Relaxed crystal structures

Cd3AsI3 (Pm), relaxed in r2SCAN:
{"group": "Pm", "cell": {"a": 7.461, "b": 4.561, "c": 7.839, "beta": 89.87}, "sites": [["Cd", "1a", 0, 0, 0], ["Cd", "1a", 0.4734, 0, 0.744], ["Cd", "1b", 0.0389, 0.5, 0.577], ["As", "1a", 0.1327, 0, 0.6988], ["I", "1a", 0.629, 0, 0.0719], ["I", "1b", 0.1323, 0.5, 0.2048], ["I", "1b", 0.6357, 0.5, 0.5581]]}

Zn3AsI3 (Pm), relaxed in r2SCAN:
{"group": "Pm", "cell": {"a": 7.001, "b": 4.22, "c": 7.406, "beta": 90.06}, "sites": [["Zn", "1a", 0, 0, 0], ["Zn", "1a", 0.468, 0, 0.7326], ["Zn", "1b", 0.03, 0.5, 0.5843], ["As", "1a", 0.129, 0, 0.7032], ["I", "1a", 0.628, 0, 0.0525], ["I", "1b", 0.1242, 0.5, 0.2086], ["I", "1b", 0.6305, 0.5, 0.5488]]}

K4AsI (I41/amd), relaxed in r2SCAN:
{"group": "I4_1/amd", "origin": 1, "cell": {"a": 8.15, "c": 16.035}, "sites": [["As", "4a", 0, 0, 0], ["I", "4b", 0, 0, 0.5], ["K", "16f", 0.2175, 0.25, 0.125]]}

Cd3SbI3 (Pm), relaxed in r2SCAN:
{"group": "Pm", "cell": {"a": 7.677, "b": 4.761, "c": 7.988, "beta": 88.48}, "sites": [["Cd", "1a", 0, 0, 0], ["Cd", "1a", 0.5035, 0, 0.7464], ["Cd", "1b", 0.0514, 0.5, 0.5564], ["Sb", "1a", 0.154, 0, 0.6888], ["I", "1a", 0.6379, 0, 0.0727], ["I", "1b", 0.1237, 0.5, 0.1906], ["I", "1b", 0.6594, 0.5, 0.571]]}

Cd4SbI5 (Cm), relaxed in r2SCAN:
{"group": "Cm", "cell": {"a": 8.044, "b": 13.81, "c": 8.1, "beta": 109.16}, "sites": [["Sb", "2a", 0, 0, 0], ["Cd", "4b", 0.1043, 0.1519, 0.8433], ["Cd", "2a", 0.1236, 0, 0.3623], ["Cd", "2a", 0.6431, 0, 0.843], ["I", "4b", -0.005, 0.3333, -0.023], ["I", "2a", 0.4995, 0, 0.4778], ["I", "4b", 0.0117, 0.1749, 0.4809]]}

Cd3AsI3 (Amm2), relaxed in r2SCAN:
{"group": "Amm2", "cell": {"a": 4.544, "b": 9.057, "c": 12.949}, "sites": [["As", "2a", 0, 0, 0], ["Cd", "2b", 0.5, 0, 0.0934], ["Cd", "4d", 0, 0.2303, 0.8843], ["I", "2a", 0, 0, 0.4952], ["I", "4e", 0.5, 0.2439, 0.7408]]}

Cd2ZnAsI3 (Amm2), relaxed in r2SCAN:
{"group": "Amm2", "cell": {"a": 4.32, "b": 9.018, "c": 12.592}, "sites": [["As", "2a", 0, 0, 0], ["Zn", "2b", 0.5, 0, 0.0858], ["Cd", "4d", 0, 0.2304, 0.8793], ["I", "2a", 0, 0, 0.4934], ["I", "4e", 0.5, 0.2531, 0.7244]]}

Li4AsI (I41/amd), no spin, relaxed in r2SCAN:
{"group": "I4_1/amd", "origin": 1, "cell": {"a": 6.448, "c": 12.385}, "sites": [["As", "4a", 0, 0, 0], ["I", "4b", 0, 0, 0.5], ["Li", "16f", 0.2004, 0.25, 0.125]]}

Na4AsI (I41/amd), relaxed in r2SCAN:
{"group": "I4_1/amd", "origin": 1, "cell": {"a": 7.246, "c": 14.096}, "sites": [["As", "4a", 0, 0, 0], ["I", "4b", 0, 0, 0.5], ["Na", "16f", 0.2082, 0.25, 0.125]]}

Cd3PI3 (Pm), relaxed in r2SCAN:
{"group": "Pm", "cell": {"a": 7.383, "b": 4.47, "c": 7.778, "beta": 90.1}, "sites": [["Cd", "1a", 0, 0, 0], ["Cd", "1a", 0.4619, 0, 0.7452], ["Cd", "1b", 0.0396, 0.5, 0.5896], ["P", "1a", 0.1275, 0, 0.7052], ["I", "1a", 0.626, 0, 0.0729], ["I", "1b", 0.1339, 0.5, 0.2119], ["I", "1b", 0.6314, 0.5, 0.5571]]}
